Relaxed point defects in AgCuMgSnTe4 (I-4)

Each is one defect in a periodic cell, named by the atoms that it adds and removes. Nearby atoms may have rearranged, and its site needn't be the most stable one. Unless it was free, the lattice is the bulk crystal's, which may come from another functional.

Sn in place of one Te atom (Ag6Cu6Mg6Sn7Te23, charge -1, atomic moments summing to 0.6 μB), relaxed in r2SCAN+rVV10:
48
Lattice="3.1665 -9.4996 -6.2254 3.1665 9.4996 -6.2254 9.4996 -3.1665 6.2254" pbc="T T T"
Mg 6.108 -3.049 -9.225
Mg 6.359 3.094 -9.189
Te 7.885 -1.521 -7.693
Te 4.672 1.475 -7.683
Te 4.728 -4.813 -7.562
Cu 6.201 -0.123 -6.463
Cu 6.304 -6.288 -6.176
Ag 9.477 -3.21 -6.163
Cu 6.337 6.092 -6.057
Ag 10.008 2.628 -5.696
Sn 7.485 1.743 -5.302
Te 11.154 -1.417 -4.916
Te 14.077 -4.771 -4.823
Te 4.857 -7.842 -4.731
Te 7.714 -4.728 -4.72
Te 4.91 -1.445 -4.738
Te 4.575 4.953 -4.606
Mg 9.547 0.415 -3.533
Mg 9.469 -6.269 -3.257
Sn 6.406 -9.546 -3.154
Sn 12.524 -3.108 -3.191
Sn 6.237 3.191 -3.184
Mg 3.217 0.06 -3.134
Mg 9.517 6.292 -3.113
Sn 6.202 -3.193 -2.786
Te 8.176 -1.398 -1.737
Te 8.186 -8.091 -1.536
Te 10.913 -4.639 -1.503
Te 11.002 1.74 -1.52
Te 7.934 4.687 -1.48
Te 11.138 -11.109 -1.446
Te 1.911 -1.777 -1.414
Te 4.633 1.725 -1.4
Te 4.595 -5.325 -0.798
Cu 9.458 -2.989 -0.159
Ag 6.383 -0.052 -0.134
Cu 9.462 3.183 -0.066
Cu 9.694 -9.556 -0.034
Ag 0.178 -0.141 0.002
Ag 12.617 0.076 0.028
Ag 12.617 -6.173 0.057
Te 8.129 -4.624 1.424
Te 4.719 -1.726 1.37
Te 10.971 -1.651 1.442
Te 7.994 1.655 1.388
Te 11.096 -8.013 1.504
Sn 9.625 -6.284 3.145
Sn 9.495 0.034 3.107

Sn in place of one Ag atom (Ag5Cu6Mg6Sn7Te24, charge +3), relaxed in r2SCAN+rVV10:
48
Lattice="3.1665 -9.4996 -6.2254 3.1665 9.4996 -6.2254 9.4996 -3.1665 6.2254" pbc="T T T"
Sn 6.347 -0.015 -12.416
Mg 6.431 -3.231 -9.287
Sn 9.56 -0.098 -9.252
Mg 6.248 3.239 -9.291
Te 4.803 -4.802 -7.641
Te 7.809 -1.489 -7.611
Te 4.86 1.49 -7.636
Cu 6.333 -6.328 -6.324
Ag 9.434 -3.222 -6.2
Cu 6.316 -0.005 -6.18
Cu 12.631 -0.01 -6.167
Ag 3.194 3.148 -6.204
Ag 9.491 3.166 -6.223
Cu 6.336 6.353 -6.178
Te 7.752 -4.882 -4.772
Te 4.827 -1.526 -4.782
Te 11.125 -1.54 -4.806
Te 7.833 1.501 -4.803
Te 4.86 4.811 -4.783
Te 4.902 -7.781 -4.748
Te 14.106 -4.894 -4.748
Mg 3.243 0.105 -3.188
Sn 12.537 3.119 -3.17
Mg 9.439 6.236 -3.169
Mg 9.5 -6.322 -3.137
Sn 6.319 -3.162 -3.099
Mg 9.467 -0.013 -3.127
Sn 6.367 3.151 -3.126
Sn 12.616 -3.069 -3.047
Te 10.975 -10.97 -1.462
Te 11.016 -4.675 -1.457
Te 1.701 -1.695 -1.498
Te 8.028 -8.007 -1.434
Te 4.642 -4.635 -1.424
Te 7.984 -1.677 -1.446
Te 11.005 1.618 -1.425
Te 4.709 1.674 -1.445
Te 7.965 4.668 -1.421
Cu 9.498 -3.179 -0.072
Cu 9.497 3.149 -0.077
Ag 12.648 -6.31 0.019
Ag 6.391 0.029 -0.007
Te 10.97 -7.968 1.428
Te 8.01 -4.65 1.382
Te 10.981 -1.692 1.382
Te 4.698 -1.628 1.416
Te 8.046 1.686 1.439
Sn 9.612 0.039 3.044

Sn in place of one Cu atom (Ag6Cu5Mg6Sn7Te24, charge +3), loosely relaxed in r2SCAN+rVV10:
48
Lattice="3.1665 -9.4996 -6.2254 3.1665 9.4996 -6.2254 9.4996 -3.1665 6.2254" pbc="T T T"
Mg 6.207 -3.262 -9.443
Te 7.954 -1.636 -7.809
Te 4.703 1.606 -7.795
Te 4.825 -4.858 -7.67
Cu 6.312 -6.339 -6.238
Sn 6.329 -0.019 -6.215
Ag 9.553 -3.211 -6.105
Te 14.178 -4.829 -4.878
Te 4.819 -7.86 -4.843
Te 7.817 -4.867 -4.8
Te 11.225 -1.494 -4.783
Te 4.856 4.837 -4.812
Te 7.974 1.639 -4.664
Te 4.685 -1.643 -4.642
Sn 6.432 -9.386 -3.198
Mg 3.267 -6.255 -3.205
Sn 12.589 -3.319 -3.197
Mg 9.514 -6.349 -3.115
Sn 6.459 -3.246 -3.016
Mg 9.59 -0.102 -3.033
Mg 3.064 0.119 -3.029
Sn 6.244 3.253 -3.003
Te 11.006 -10.997 -1.455
Te 1.67 -1.701 -1.456
Te 8.031 -8.012 -1.405
Te 4.651 -4.632 -1.43
Te 10.953 -4.649 -1.405
Te 7.975 -1.622 -1.37
Te 4.682 1.659 -1.378
Te 11.014 1.684 -1.449
Te 8.014 4.681 -1.424
Ag 12.605 -6.389 -0.097
Ag 6.4 -6.265 -0.108
Cu 9.536 -9.516 -0.019
Cu 3.154 -3.152 -0.008
Cu 9.464 -3.147 0.011
Cu 9.495 3.152 -0.021
Ag 6.323 0.009 0.1
Ag 12.607 0.048 0.094
Te 10.981 -8.004 1.428
Te 7.998 -4.663 1.443
Te 4.633 -1.683 1.439
Te 10.957 -1.657 1.441
Te 8.018 1.686 1.44
Sn 9.499 -6.33 3.093
Mg 6.339 -3.15 3.105
Sn 9.471 0.009 3.108
Ag 9.515 -3.175 6.141

Sn in place of one Mg atom (Ag16Cu16Mg15Sn17Te64, charge +2), relaxed in r2SCAN+rVV10:
128
Lattice="0 -12.6661 -12.4509 -12.6661 0 -12.4509 12.6661 0 -12.4509" pbc="T T T"
Sn 0.007 -9.508 -34.237
Te -1.529 -11.192 -32.526
Cu 0.008 -12.659 -31.094
Ag -3.198 -9.496 -31.088
Ag 3.179 -9.516 -31.084
Cu -0.023 -6.348 -31.094
Te -4.854 -11.188 -29.671
Te 1.501 -11.163 -29.657
Te -1.509 -7.853 -29.661
Sn -0.005 -9.507 -27.984
Sn 6.342 -9.53 -28.011
Mg 3.165 -6.345 -27.996
Te -7.994 -11.014 -26.339
Te -1.671 -10.995 -26.323
Te 4.667 -10.983 -26.323
Te -4.665 -8.022 -26.327
Te 1.662 -8.015 -26.329
Te -1.663 -4.667 -26.328
Cu -3.167 -9.507 -24.882
Cu 3.159 -9.502 -24.887
Ag 0.002 -6.34 -24.899
Ag 6.322 -6.339 -24.913
Cu -3.166 -3.172 -24.903
Cu 3.168 -3.182 -24.893
Te -10.965 -11.037 -23.501
Te -4.66 -11.017 -23.459
Te 1.666 -11.007 -23.462
Te 7.998 -10.993 -23.475
Te -7.982 -8.012 -23.476
Te -1.668 -8 -23.463
Te 4.661 -7.996 -23.465
Te -4.664 -4.667 -23.461
Te 1.676 -4.683 -23.46
Te -1.641 -1.678 -23.482
Mg -6.3 -9.504 -21.781
Mg -0.001 -9.503 -21.783
Mg 6.303 -9.512 -21.79
Sn -3.164 -6.338 -21.798
Sn 3.169 -6.341 -21.783
Mg -6.333 -3.168 -21.786
Mg 0.006 -3.201 -21.785
Mg 6.338 -3.178 -21.78
Sn 9.455 -6.308 -21.718
Sn 3.217 -0.052 -21.717
Te -7.819 -11.163 -20.092
Te -1.499 -11.184 -20.114
Te 4.827 -11.189 -20.122
Te -11.142 -7.809 -20.076
Te -4.826 -7.82 -20.116
Te 1.499 -7.824 -20.113
Te 7.806 -7.844 -20.093
Te -7.843 -4.86 -20.109
Te -1.505 -4.85 -20.117
Te 4.829 -4.843 -20.111
Te -4.823 -1.48 -20.104
Te 1.481 -1.497 -20.1
Ag -3.16 -9.502 -18.698
Ag 3.166 -9.505 -18.703
Cu -6.328 -6.337 -18.676
Cu -0.002 -6.336 -18.679
Cu 6.318 -6.332 -18.656
Ag -3.166 -3.178 -18.692
Ag 3.169 -3.17 -18.668
Ag 9.494 -3.168 -18.67
Cu 6.34 -0.005 -18.658
Te 1.506 -11.17 -17.253
Te -4.821 -11.163 -17.246
Te -7.814 -7.83 -17.223
Te -1.497 -7.84 -17.249
Te 4.824 -7.848 -17.244
Te -11.154 -4.841 -17.241
Te -4.838 -4.829 -17.247
Te 1.495 -4.837 -17.246
Te 7.828 -4.835 -17.231
Te -7.83 -1.52 -17.248
Te -1.516 -1.507 -17.235
Te 4.837 -1.505 -17.23
Sn 0.007 -9.505 -15.599
Sn 6.329 -9.482 -15.56
Mg -3.164 -6.337 -15.577
Mg 3.177 -6.322 -15.568
Sn -6.335 -3.175 -15.569
Sn 0.024 -3.165 -15.57
Sn 6.334 -3.17 -15.564
Sn 12.644 -3.182 -15.571
Mg 9.498 -0.019 -15.572
Mg 9.484 -6.327 -15.543
Mg -3.167 -0.004 -15.538
Mg 3.185 -0.01 -15.539
Te -1.654 -10.994 -13.916
Te -4.666 -8 -13.889
Te 1.665 -8.017 -13.913
Te -7.999 -4.66 -13.887
Te 4.666 -4.653 -13.892
Te -1.682 -4.64 -13.904
Te -10.985 -1.704 -13.906
Te -4.671 -1.692 -13.885
Te 1.66 -1.672 -13.878
Te 8.002 -1.683 -13.895
Cu -3.156 -9.518 -12.471
Cu 3.176 -9.49 -12.47
Ag 0.01 -6.321 -12.512
Ag 6.345 -6.323 -12.476
Cu 3.167 -3.161 -12.451
Ag -6.316 -0.009 -12.455
Ag 6.333 -0.007 -12.473
Cu -3.17 -3.166 -12.438
Ag -0.003 -0.001 -12.445
Te -1.683 -7.973 -11.051
Te -4.65 -4.698 -11.027
Te 1.651 -4.663 -11.033
Te -8.009 -1.658 -11.028
Te -1.673 -1.665 -11.008
Te 4.67 -1.667 -11.014
Sn 3.21 -6.296 -9.412
Sn 9.462 -0.05 -9.408
Mg -0.004 -3.149 -9.332
Sn -3.165 -0.007 -9.33
Sn 3.162 -0.008 -9.348
Te -1.491 -4.846 -7.651
Te -4.837 -1.497 -7.661
Te 1.501 -1.493 -7.666
Ag 3.163 -3.168 -6.246
Cu 0.002 -0.004 -6.229
Cu 6.32 -0.008 -6.226
Te -1.49 -1.51 -4.799
Mg 3.166 -0.009 -3.127
Ag 0.001 -0.014 -0.051

Cu in place of one Mg atom (Ag16Cu17Mg15Sn16Te64, charge -1), relaxed in r2SCAN+rVV10:
128
Lattice="0 -12.6661 -12.4509 -12.6661 0 -12.4509 12.6661 0 -12.4509" pbc="T T T"
Sn -3.096 -12.612 -34.21
Cu -0.002 -9.506 -34.236
Te -1.379 -11.062 -32.664
Cu -0.023 -12.616 -31.163
Ag -3.128 -9.548 -31.193
Te -4.829 -11.153 -29.699
Te 1.507 -11.153 -29.7
Te -1.508 -7.846 -29.698
Mg -3.168 -12.665 -28.023
Mg 3.167 -12.653 -28.014
Sn -6.346 -9.518 -28.005
Sn 0.001 -9.501 -28.03
Mg -3.164 -6.34 -28.013
Te 1.669 -8.01 -26.351
Te -8.036 -10.98 -26.311
Te -1.67 -10.984 -26.347
Te 4.68 -10.984 -26.342
Te -4.678 -8.008 -26.34
Te -1.669 -4.65 -26.349
Ag 6.352 -12.651 -24.898
Ag -12.615 -12.625 -24.87
Cu -3.172 -9.495 -24.897
Cu 3.17 -9.497 -24.902
Ag -6.34 -6.335 -24.892
Ag 0.004 -6.328 -24.921
Cu -3.156 -3.155 -24.89
Cu -9.559 -9.517 -24.845
Te -4.672 -10.999 -23.463
Te 1.668 -11.001 -23.465
Te 8.028 -11.001 -23.454
Te -8.024 -7.988 -23.455
Te -1.665 -7.991 -23.465
Te 4.673 -7.996 -23.464
Te -4.661 -4.663 -23.46
Te 1.671 -4.665 -23.463
Te -1.66 -1.645 -23.462
Te -11.121 -10.881 -23.361
Sn -3.168 -12.663 -21.797
Sn -9.55 -12.599 -21.83
Mg -6.353 -9.492 -21.784
Mg 0.001 -9.496 -21.784
Mg 6.358 -9.498 -21.784
Sn -9.573 -6.388 -21.759
Sn -3.162 -6.328 -21.79
Sn 3.171 -6.333 -21.797
Mg -6.335 -3.166 -21.771
Mg 0.008 -3.142 -21.785
Te -11.292 -7.941 -20.217
Te -7.845 -11.175 -20.123
Te -1.5 -11.175 -20.117
Te 4.838 -11.176 -20.121
Te -4.834 -7.815 -20.119
Te 1.503 -7.818 -20.117
Te 7.853 -7.821 -20.119
Te -7.86 -4.865 -20.135
Te -1.493 -4.838 -20.119
Te 4.839 -4.846 -20.121
Te -4.813 -1.465 -20.135
Te 1.507 -1.463 -20.125
Cu -6.338 -12.66 -18.676
Cu -0.001 -12.665 -18.666
Ag -9.537 -9.455 -18.747
Ag -3.168 -9.495 -18.685
Ag 3.175 -9.495 -18.686
Cu -12.653 -6.39 -18.719
Cu -6.344 -6.328 -18.677
Cu 0.003 -6.328 -18.667
Cu 6.343 -6.336 -18.678
Ag -3.167 -3.157 -18.694
Ag 3.164 -3.157 -18.71
Cu -6.327 -0.003 -18.673
Te -7.836 -7.849 -17.253
Te -11.174 -4.862 -17.267
Te -1.493 -1.478 -17.263
Te -4.835 -11.16 -17.234
Te 1.502 -11.157 -17.234
Te -1.497 -7.833 -17.233
Te 4.843 -7.833 -17.231
Te -4.835 -4.826 -17.243
Te 1.502 -4.816 -17.237
Te 7.838 -4.826 -17.242
Te -7.834 -1.504 -17.239
Te 4.834 -1.503 -17.241
Mg -3.154 -12.658 -15.558
Sn -6.316 -9.479 -15.558
Sn 0.004 -9.494 -15.556
Mg -9.494 -6.333 -15.577
Mg -3.166 -6.322 -15.552
Mg 3.163 -6.332 -15.556
Sn -12.645 -3.179 -15.576
Sn -6.333 -3.167 -15.568
Sn -0.014 -3.154 -15.573
Sn 6.337 -3.165 -15.566
Mg -9.497 0.001 -15.55
Te -1.656 -10.989 -13.883
Te -4.631 -8.01 -13.866
Te 1.663 -7.999 -13.882
Te -8.005 -4.654 -13.896
Te -1.658 -4.66 -13.879
Te 4.668 -4.652 -13.885
Te -11.004 -1.67 -13.883
Te -4.664 -1.677 -13.896
Te 1.671 -1.677 -13.897
Te 8.005 -1.672 -13.889
Ag -6.326 -6.329 -12.47
Ag -6.339 0.001 -12.472
Ag 0 0 -12.468
Cu -3.108 -9.47 -12.402
Ag -0.042 -6.368 -12.408
Cu -9.494 -3.154 -12.442
Cu -3.174 -3.176 -12.444
Cu 3.163 -3.166 -12.437
Te -4.651 -4.691 -10.998
Te 1.666 -4.679 -11.009
Te -1.67 -1.663 -11.014
Te 4.67 -1.657 -11.012
Te -8.011 -1.64 -10.997
Te -1.54 -8.119 -10.911
Sn -3.109 -6.4 -9.382
Mg -6.328 -3.164 -9.345
Mg -0.002 -3.181 -9.334
Sn 3.166 0.001 -9.34
Te -1.502 -4.865 -7.679
Te -4.833 -1.484 -7.668
Te 1.498 -1.488 -7.665
Ag -3.157 -3.174 -6.258
Ag 3.165 -3.178 -6.236
Te -1.496 -1.514 -4.787
